Relaxed structures from a DFT study of gaseous CHCl3; name: trichloromethane

They can include metastable forms and fragments. An ion may have rearranged or come apart. Learned potentials proposed many of the starting structures.

The neutral form of CHCl3 (1 C, 3 Cl and 1 H atoms, singlet), relaxed in ωB97X-D3(BJ):
5
pbc="F F F"
C 0.08 -0.058 -0.045
H 0.88 -0.635 -0.493
Cl 0.61 1.616 0.056
Cl -0.232 -0.716 1.556
Cl -1.339 -0.207 -1.073

The cation of CHCl3 (1 C, 3 Cl and 1 H atoms, charge +1, doublet), relaxed in ωB97X-D3(BJ):
5
pbc="F F F"
C 0.206 0.012 -0.081
H 0.946 -0.65 -0.523
Cl 0.696 1.624 0.056
Cl -0.464 -0.73 1.402
Cl -1.385 -0.256 -0.854

The anion of CHCl3 (1 C, 3 Cl and 1 H atoms, charge -1, doublet), relaxed in ωB97X-D3(BJ):
5
pbc="F F F"
C 0.128 -0.56 0.067
H 0.202 0.527 -0.096
Cl 0.265 2.715 -0.417
Cl -0.144 -1.139 1.652
Cl -0.45 -1.543 -1.206
